Relaxed structures from a DFT study of the Ga vacancy at the Ga core of the 30° Shockley partial in GaAs (F-43m)

They can include metastable forms and reference structures, such as a clean host or a free molecule. Learned potentials proposed many of the starting structures, and made any amorphous part.

The defect in the dipole's cell (As288Ga287, charge +1), relaxed in r2SCAN:
575
Lattice="21.4436 -19.6645 0.9696 20.3312 19.6645 -0.8532 0 0 16.0337" pbc="T T T"
As 12.491 9.413 -0.358
Ga 28.726 10.206 -0.29
As 17.194 6.135 -0.181
Ga 26.457 6.935 -0.192
As 19.486 9.397 -0.167
As 26.425 9.385 -0.206
Ga 14.821 10.235 -0.245
Ga 21.803 10.207 -0.159
As 14.84 12.705 -0.234
Ga 17.175 13.501 -0.152
Ga 24.113 13.476 -0.156
As 21.913 2.849 -0.058
Ga 17.262 3.683 -0.11
Ga 24.218 3.664 -0.078
As 24.152 6.118 -0.142
Ga 19.515 6.943 -0.147
As 21.802 12.663 -0.132
As 24.135 15.93 -0.086
As 17.236 15.96 -0.079
Ga 19.569 16.784 -0.043
As 12.972 -0.459 0.145
As 19.732 -0.416 0.075
Ga 15.218 0.412 0.06
Ga 22.037 0.397 0.06
Ga 12.989 -2.921 0.288
Ga 26.854 -2.864 0.255
As 29.293 -6.934 0.412
As 31.633 -3.575 0.408
Ga 10.73 -6.312 0.467
Ga 31.615 -6.057 0.504
As 10.758 -3.902 0.474
As 8.395 -7.021 0.591
Ga 6.099 -2.906 0.713
Ga 33.982 -2.791 0.838
As 6.138 -0.431 0.851
Ga 3.9 0.442 0.952
As 41.18 -0.415 1.065
Ga 38.874 0.418 1.103
As 34.132 -0.345 1.221
As 4.22 2.884 1.195
Ga 6.582 3.686 1.263
As 6.637 6.144 1.369
Ga 34.478 3.741 1.486
As 34.525 6.184 1.532
Ga 8.981 6.93 1.559
Ga 11.325 10.257 1.621
As 11.428 2.808 1.685
As 32.179 2.989 1.683
As 13.688 6.132 1.724
Ga 29.906 6.977 1.677
As 29.895 9.421 1.692
As 9.581 -0.626 1.763
Ga 13.743 3.675 1.802
As 27.619 6.13 1.806
Ga 16.014 6.952 1.804
As 15.995 9.412 1.773
As 22.96 9.388 1.843
Ga 18.322 10.219 1.831
Ga 25.269 10.2 1.807
As 25.261 12.651 1.831
As 18.435 2.858 1.92
As 25.38 2.853 1.935
Ga 20.748 3.67 1.935
Ga 27.677 3.675 1.872
As 20.679 6.124 1.868
Ga 22.993 6.934 1.861
As 18.333 12.677 1.855
Ga 20.654 13.49 1.88
Ga 23.021 16.775 1.944
As 30.008 -0.411 1.999
As 20.703 15.948 1.954
As 16.284 -0.416 2.121
As 23.211 -0.423 2.077
Ga 11.765 0.393 2.077
Ga 18.585 0.408 2.082
Ga 25.507 0.402 2.054
As 18.721 -16.789 2.189
Ga 21.036 -15.958 2.16
As 21.104 -13.504 2.245
As 21.043 -3.687 2.2
Ga 16.412 -2.869 2.221
Ga 23.356 -2.874 2.207
Ga 16.496 -12.671 2.305
Ga 23.425 -12.685 2.258
As 16.503 -10.221 2.333
As 23.448 -10.229 2.29
Ga 18.812 -9.406 2.29
Ga 25.773 -9.416 2.336
As 18.789 -6.954 2.276
As 25.765 -6.96 2.314
Ga 21.102 -6.139 2.263
As 14.119 -3.707 2.308
As 28.05 -3.682 2.301
Ga 30.37 -2.817 2.343
Ga 14.158 -6.162 2.352
Ga 28.089 -6.136 2.388
Ga 9.556 -3.015 2.405
Ga 32.146 0.641 2.367
As 30.448 -10.258 2.488
Ga 11.876 -9.447 2.465
As 11.863 -7.003 2.493
As 32.788 -6.93 2.539
Ga 7.234 -6.21 2.61
Ga 35.128 -6.142 2.74
As 7.25 -3.764 2.663
Ga 7.489 0.411 2.742
As 35.185 -3.683 2.813
Ga 37.538 -2.885 2.909
As 2.821 -0.424 2.955
Ga 0.535 0.423 3.001
As 37.776 -0.431 3.111
Ga 35.494 0.378 3.179
As 7.795 2.824 3.256
As 35.616 2.86 3.441
Ga 10.169 3.585 3.61
As 10.162 6.071 3.596
Ga 33.38 6.989 3.554
Ga 31.082 3.842 3.7
As 31.054 6.256 3.686
Ga 12.49 6.931 3.702
As 12.491 9.406 3.651
Ga 28.737 10.214 3.719
As 17.187 6.132 3.828
Ga 26.463 6.945 3.814
As 19.485 9.399 3.84
As 26.431 9.396 3.802
Ga 14.823 10.22 3.769
Ga 21.804 10.212 3.849
As 14.845 12.682 3.786
As 14.927 2.855 3.852
As 28.842 2.858 3.867
Ga 17.253 3.675 3.902
Ga 24.223 3.67 3.931
As 24.159 6.123 3.867
Ga 19.51 6.942 3.863
As 21.811 12.67 3.875
Ga 17.176 13.489 3.865
Ga 24.126 13.487 3.851
As 17.234 15.945 3.945
As 24.176 15.946 3.919
Ga 28.919 0.379 4.036
As 21.92 2.853 3.952
Ga 19.562 16.775 3.974
As 19.772 -0.416 4.083
As 26.634 -0.424 4.096
Ga 15.062 0.41 4.094
Ga 22.067 0.403 4.074
As 22.182 -16.782 4.156
Ga 17.576 -15.958 4.211
Ga 24.512 -15.953 4.174
As 17.581 -3.689 4.223
As 24.532 -3.693 4.234
Ga 19.883 -2.868 4.196
As 12.735 -0.437 4.2
As 17.641 -13.502 4.291
As 24.584 -13.498 4.265
Ga 19.952 -12.681 4.257
Ga 26.916 -12.686 4.332
As 19.967 -10.225 4.29
Ga 15.352 -9.411 4.349
Ga 22.284 -9.41 4.291
As 15.33 -6.964 4.341
As 22.267 -6.956 4.276
Ga 17.634 -6.141 4.282
Ga 24.587 -6.146 4.303
Ga 12.942 -2.887 4.301
Ga 26.85 -2.87 4.27
As 13.052 -10.241 4.436
As 26.95 -10.225 4.354
As 29.298 -6.935 4.416
As 31.657 -3.584 4.413
Ga 29.284 -9.408 4.465
Ga 10.672 -6.147 4.485
Ga 31.627 -6.068 4.508
As 10.638 -3.667 4.498
As 8.386 -7.001 4.6
Ga 6.167 -2.909 4.717
Ga 34.039 -2.85 4.825
As 6.406 -0.443 4.812
Ga 4.077 0.415 4.927
Ga 32.254 0.644 4.858
As 41.161 -0.425 5.101
As 34.39 -0.431 5.218
Ga 38.883 0.421 5.154
As 4.246 2.871 5.193
Ga 6.595 3.675 5.257
As 6.645 6.136 5.365
Ga 34.518 3.76 5.464
As 34.541 6.197 5.536
As 32.24 2.97 5.643
Ga 8.985 6.928 5.561
Ga 11.326 10.254 5.628
As 11.385 2.784 5.716
As 13.675 6.116 5.739
Ga 29.903 7.002 5.713
As 29.893 9.437 5.717
Ga 13.722 3.651 5.821
As 27.62 6.135 5.814
Ga 16.006 6.941 5.817
As 15.992 9.402 5.789
Ga 18.32 10.211 5.841
Ga 25.268 10.196 5.816
As 25.255 12.646 5.845
As 18.439 2.86 5.926
As 25.384 2.853 5.945
Ga 20.75 3.673 5.942
Ga 27.677 3.68 5.851
As 20.68 6.126 5.875
Ga 22.992 6.935 5.868
As 22.958 9.388 5.851
As 18.336 12.669 5.868
Ga 20.657 13.488 5.888
Ga 23.029 16.78 5.942
As 30.263 -0.348 6.01
As 20.711 15.945 5.961
As 16.307 -0.419 6.07
As 23.216 -0.42 6.107
Ga 18.6 0.41 6.059
Ga 25.512 0.402 6.093
As 18.723 -16.783 6.197
Ga 21.037 -15.951 6.171
As 21.047 -3.683 6.215
Ga 16.414 -2.872 6.216
Ga 23.361 -2.872 6.221
As 21.105 -13.497 6.254
Ga 16.511 -12.661 6.31
Ga 23.425 -12.674 6.268
As 16.508 -10.214 6.345
As 23.452 -10.219 6.298
Ga 18.817 -9.401 6.301
Ga 25.779 -9.406 6.346
As 18.792 -6.949 6.29
As 25.778 -6.947 6.321
Ga 14.163 -6.162 6.346
Ga 21.104 -6.136 6.275
As 14.121 -3.709 6.287
As 28.079 -3.662 6.304
Ga 30.402 -2.788 6.335
Ga 11.626 0.382 6.274
Ga 11.879 -9.446 6.439
As 11.867 -7.005 6.435
Ga 28.106 -6.124 6.392
As 30.449 -10.26 6.494
As 32.788 -6.935 6.55
Ga 7.229 -6.225 6.634
Ga 9.523 -3.014 6.623
As 7.225 -3.782 6.711
Ga 35.132 -6.161 6.758
As 35.188 -3.704 6.836
Ga 37.536 -2.886 6.931
As 2.862 -0.417 6.907
Ga 7.346 0.431 6.942
Ga 0.571 0.424 6.979
As 37.758 -0.427 7.158
Ga 35.492 0.45 7.221
As 9.514 -0.619 7.252
As 7.756 2.851 7.285
As 35.625 2.9 7.447
Ga 10.147 3.603 7.632
As 10.153 6.083 7.608
Ga 33.384 6.998 7.559
Ga 31.09 3.746 7.663
As 31.08 6.188 7.686
Ga 12.486 6.937 7.713
As 12.49 9.412 7.663
Ga 28.728 10.205 7.74
As 17.192 6.137 7.838
Ga 26.457 6.936 7.824
As 26.426 9.385 7.812
Ga 14.823 10.222 7.784
As 14.846 12.686 7.807
As 14.947 2.853 7.858
As 28.83 2.884 7.872
Ga 17.26 3.685 7.907
Ga 24.22 3.668 7.94
As 24.152 6.12 7.876
Ga 19.513 6.944 7.871
As 19.485 9.398 7.851
Ga 21.802 10.208 7.859
As 21.802 12.663 7.887
Ga 17.18 13.49 7.875
Ga 24.112 13.476 7.862
As 24.134 15.931 7.933
Ga 29.042 0.443 7.998
As 21.916 2.852 7.961
As 17.244 15.947 7.958
Ga 19.576 16.779 7.985
As 19.74 -0.412 8.099
As 26.741 -0.412 8.091
Ga 15.214 0.414 8.077
Ga 22.048 0.4 8.093
As 22.191 -16.782 8.159
Ga 17.6 -15.95 8.226
Ga 24.522 -15.955 8.174
As 17.567 -3.682 8.233
As 24.555 -3.68 8.242
Ga 19.873 -2.864 8.205
As 12.969 -0.459 8.162
As 17.648 -13.495 8.3
As 24.588 -13.5 8.265
Ga 19.958 -12.676 8.269
Ga 26.922 -12.695 8.334
As 19.975 -10.221 8.3
Ga 22.291 -9.404 8.301
As 22.278 -6.949 8.284
Ga 17.624 -6.136 8.292
Ga 24.6 -6.135 8.31
Ga 12.988 -2.921 8.306
Ga 26.88 -2.864 8.278
As 13.034 -10.219 8.444
As 26.951 -10.23 8.361
Ga 15.343 -9.408 8.357
As 15.317 -6.957 8.352
As 29.294 -6.938 8.426
As 31.637 -3.596 8.422
Ga 29.283 -9.412 8.472
Ga 10.73 -6.311 8.486
Ga 31.622 -6.08 8.52
As 10.757 -3.901 8.492
As 8.395 -7.022 8.615
Ga 6.099 -2.906 8.732
Ga 34.004 -2.88 8.83
As 6.136 -0.431 8.872
Ga 3.898 0.442 8.976
As 41.213 -0.422 9.107
As 34.314 -0.432 9.188
Ga 38.922 0.419 9.168
As 4.219 2.884 9.214
Ga 6.581 3.687 9.281
As 6.636 6.145 9.386
Ga 34.551 3.755 9.498
As 34.54 6.193 9.543
Ga 8.981 6.931 9.577
Ga 11.323 10.259 9.642
Ga 32.245 0.641 9.678
As 11.426 2.808 9.702
As 32.233 3.028 9.701
As 13.687 6.133 9.743
Ga 29.92 6.957 9.716
As 29.901 9.405 9.724
As 9.58 -0.625 9.779
Ga 13.742 3.676 9.82
As 27.623 6.133 9.822
Ga 16.014 6.95 9.826
As 15.996 9.409 9.801
Ga 25.269 10.199 9.824
As 25.261 12.651 9.848
As 18.433 2.858 9.936
As 25.387 2.851 9.949
Ga 27.675 3.682 9.886
As 20.678 6.125 9.884
Ga 22.99 6.936 9.878
As 22.959 9.389 9.86
Ga 18.322 10.217 9.853
As 18.334 12.674 9.882
Ga 20.655 13.488 9.902
Ga 20.746 3.672 9.95
As 20.706 15.944 9.981
Ga 23.022 16.774 9.966
As 16.28 -0.416 10.137
As 23.256 -0.415 10.097
As 30.141 -0.395 10.116
Ga 11.763 0.394 10.094
Ga 18.579 0.409 10.097
Ga 25.572 0.402 10.091
As 18.733 -16.784 10.212
Ga 21.047 -15.954 10.181
As 21.054 -3.68 10.216
Ga 16.411 -2.869 10.238
Ga 23.369 -2.867 10.225
As 21.11 -13.499 10.263
Ga 16.512 -12.664 10.32
Ga 23.43 -12.68 10.276
As 16.508 -10.216 10.348
As 23.454 -10.223 10.307
Ga 18.818 -9.401 10.306
As 18.796 -6.949 10.292
As 25.776 -6.948 10.331
Ga 21.109 -6.133 10.279
As 14.118 -3.708 10.325
As 28.077 -3.664 10.324
Ga 25.78 -9.408 10.353
Ga 14.158 -6.163 10.369
Ga 28.103 -6.126 10.405
Ga 9.556 -3.015 10.422
Ga 30.42 -2.847 10.39
As 30.447 -10.256 10.507
Ga 11.878 -9.451 10.483
As 11.863 -7.007 10.511
As 32.782 -6.925 10.568
Ga 7.234 -6.209 10.63
As 7.25 -3.763 10.682
Ga 35.119 -6.137 10.772
Ga 7.49 0.412 10.759
As 35.164 -3.672 10.86
Ga 37.522 -2.884 10.932
As 2.826 -0.425 10.984
Ga 0.541 0.422 11.042
As 37.737 -0.426 11.138
Ga 35.444 0.396 11.32
As 7.795 2.826 11.274
As 35.627 2.877 11.476
Ga 10.169 3.586 11.627
As 10.163 6.073 11.614
Ga 33.382 6.966 11.576
As 31.077 6.17 11.714
Ga 12.49 6.934 11.721
As 12.49 9.411 11.671
Ga 28.738 10.211 11.737
Ga 31.085 3.72 11.794
As 17.188 6.129 11.847
Ga 26.462 6.944 11.832
As 26.431 9.395 11.818
Ga 14.82 10.23 11.792
As 14.837 12.698 11.814
As 14.927 2.854 11.868
As 28.816 2.864 11.89
Ga 17.253 3.673 11.919
Ga 24.222 3.669 11.946
As 24.158 6.123 11.881
Ga 19.51 6.941 11.881
As 19.487 9.397 11.859
Ga 21.805 10.21 11.867
As 21.813 12.668 11.894
Ga 17.171 13.498 11.885
Ga 24.128 13.485 11.869
As 24.179 15.945 11.938
As 21.919 2.852 11.963
As 17.221 15.955 11.969
Ga 19.551 16.777 11.994
As 19.771 -0.418 12.091
As 26.74 -0.406 12.124
Ga 15.058 0.409 12.11
Ga 22.068 0.401 12.076
As 22.184 -16.782 12.18
Ga 17.591 -15.954 12.237
Ga 24.514 -15.952 12.195
As 17.579 -3.693 12.238
As 24.55 -3.68 12.25
Ga 19.883 -2.871 12.209
As 12.733 -0.438 12.217
Ga 29.062 0.426 12.21
As 17.645 -13.499 12.311
As 24.585 -13.497 12.283
Ga 19.956 -12.677 12.277
Ga 26.917 -12.684 12.35
As 19.971 -10.222 12.308
Ga 22.289 -9.404 12.308
As 22.275 -6.949 12.292
Ga 17.632 -6.146 12.298
Ga 24.598 -6.135 12.321
Ga 12.941 -2.888 12.317
Ga 26.875 -2.855 12.301
As 26.951 -10.221 12.372
Ga 15.349 -9.423 12.366
As 15.328 -6.972 12.357
As 29.294 -6.93 12.438
As 13.048 -10.259 12.453
Ga 29.283 -9.404 12.484
Ga 10.672 -6.149 12.502
Ga 31.616 -6.055 12.539
As 10.638 -3.668 12.514
As 31.645 -3.571 12.47
As 8.386 -7.003 12.619
Ga 6.168 -2.907 12.734
Ga 33.992 -2.703 12.829
As 6.412 -0.442 12.83
Ga 4.085 0.416 12.947
As 41.129 -0.422 13.126
As 33.976 -0.231 13.135
Ga 38.833 0.415 13.194
As 4.249 2.873 13.212
Ga 6.597 3.677 13.275
As 6.647 6.139 13.383
Ga 34.457 3.708 13.504
As 34.516 6.165 13.563
Ga 8.987 6.932 13.578
Ga 11.326 10.262 13.648
As 11.386 2.785 13.733
As 32.218 2.761 13.697
Ga 29.912 6.971 13.725
As 29.896 9.415 13.726
Ga 13.724 3.651 13.837
As 13.676 6.116 13.755
As 27.616 6.136 13.83
Ga 16.007 6.941 13.833
As 15.993 9.403 13.804
Ga 25.268 10.195 13.832
As 18.439 2.857 13.941
Ga 27.668 3.684 13.896
As 20.681 6.123 13.891
Ga 22.993 6.933 13.884
As 22.959 9.386 13.868
Ga 18.321 10.213 13.858
As 25.256 12.644 13.862
As 18.336 12.672 13.883
Ga 20.658 13.488 13.903
As 25.375 2.849 13.957
Ga 20.75 3.67 13.956
As 20.711 15.946 13.975
Ga 23.028 16.78 13.957
As 16.305 -0.422 14.083
As 23.206 -0.424 14.103
As 30.449 -0.201 14.138
Ga 18.598 0.407 14.068
Ga 25.505 0.393 14.082
As 18.716 -16.788 14.226
Ga 21.032 -15.953 14.194
As 21.043 -3.689 14.229
Ga 16.413 -2.875 14.23
Ga 23.357 -2.875 14.232
As 21.104 -13.498 14.274
Ga 16.495 -12.687 14.332
Ga 23.425 -12.674 14.286
As 23.454 -10.217 14.316
Ga 18.81 -9.413 14.318
As 18.786 -6.958 14.306
As 25.783 -6.938 14.341
Ga 21.101 -6.142 14.29
As 14.12 -3.714 14.302
As 28.095 -3.635 14.331
Ga 11.628 0.383 14.291
As 16.497 -10.232 14.363
Ga 25.782 -9.4 14.364
Ga 14.162 -6.168 14.362
Ga 28.113 -6.103 14.416
Ga 30.405 -2.67 14.382
As 30.45 -10.255 14.512
Ga 11.877 -9.456 14.456
As 11.866 -7.013 14.451
As 32.782 -6.923 14.571
Ga 7.228 -6.221 14.647
Ga 9.524 -3.013 14.639
As 7.226 -3.78 14.727
Ga 35.108 -6.099 14.764
As 35.142 -3.621 14.843
Ga 37.498 -2.856 14.941
As 2.858 -0.417 14.919
Ga 0.565 0.422 14.99
Ga 7.352 0.433 14.959
As 37.6 -0.395 15.156
Ga 35.248 0.444 15.176
As 9.517 -0.619 15.269
As 7.759 2.852 15.302
As 35.59 2.887 15.485
Ga 10.149 3.604 15.649
As 10.155 6.084 15.624
Ga 33.364 6.982 15.584
Ga 31.084 3.68 15.675
As 31.07 6.15 15.697
Ga 12.488 6.937 15.729
Ga 28.955 0.384 15.944
As 14.949 2.852 15.874
As 28.804 2.857 15.894
As 26.657 -0.421 16.098
As 22.191 -16.784 16.177
Ga 17.566 -15.962 16.244
Ga 24.521 -15.955 16.191
As 17.563 -3.687 16.249
Ga 19.869 -2.869 16.219
As 17.636 -13.506 16.322
As 24.588 -13.5 16.282
Ga 19.948 -12.683 16.286
As 19.968 -10.228 16.317
Ga 22.285 -9.411 16.317
As 22.27 -6.957 16.301
Ga 17.621 -6.142 16.308
Ga 24.59 -6.143 16.327
As 24.535 -3.691 16.257
Ga 26.922 -12.694 16.351
As 26.951 -10.23 16.378
Ga 15.337 -9.418 16.375
As 15.312 -6.965 16.368
As 13.027 -10.23 16.462
Ga 29.283 -9.409 16.489
